Relaxed crystal structures

LiSiS2 (P2/m), relaxed in HSE06:
{"group": "P2/m", "cell": {"a": 6.277, "b": 3.439, "c": 7.035, "beta": 95.91}, "sites": [["Li", "1a", 0, 0, 0], ["Li", "1c", 0, 0, 0.5], ["Si", "2n", 0.4608, 0.5, 0.3357], ["S", "2m", 0.3626, 0, 0.7619], ["S", "2n", 0.1345, 0.5, 0.2554]]}

SiBrCl2 (C2/m), relaxed in HSE06:
{"group": "C2/m", "cell": {"a": 7.113, "b": 11.951, "c": 8.119, "beta": 106.8}, "sites": [["Si", "4i", 0.042, 0, 0.1504], ["Br", "4i", 0.2268, 0, 0.7681], ["Cl", "8j", 0.2037, 0.1388, 0.2428]]}

SiBrCl2 (C2/m), relaxed in r2SCAN:
{"group": "C2/m", "cell": {"a": 6.646, "b": 11.229, "c": 7.592, "beta": 109.21}, "sites": [["Si", "4i", 0.0498, 0, 0.1624], ["Br", "4i", 0.2394, 0, 0.7569], ["Cl", "8j", 0.2268, 0.1482, 0.2641]]}

SiBr2Cl (C2/m), relaxed in HSE06:
{"group": "C2/m", "cell": {"a": 7.101, "b": 12.38, "c": 8.023, "beta": 106.83}, "sites": [["Si", "4i", 0.0434, 0, 0.1523], ["Br", "8j", 0.2171, 0.1455, 0.252], ["Cl", "4i", 0.2057, 0, 0.7706]]}

Ga2SiTe (P-4m2), relaxed in HSE06:
{"group": "P-4m2", "cell": {"a": 4.194, "c": 5.89}, "sites": [["Si", "1a", 0, 0, 0], ["Te", "1c", 0.5, 0.5, 0.5], ["Ga", "2g", 0, 0.5, 0.2047]]}
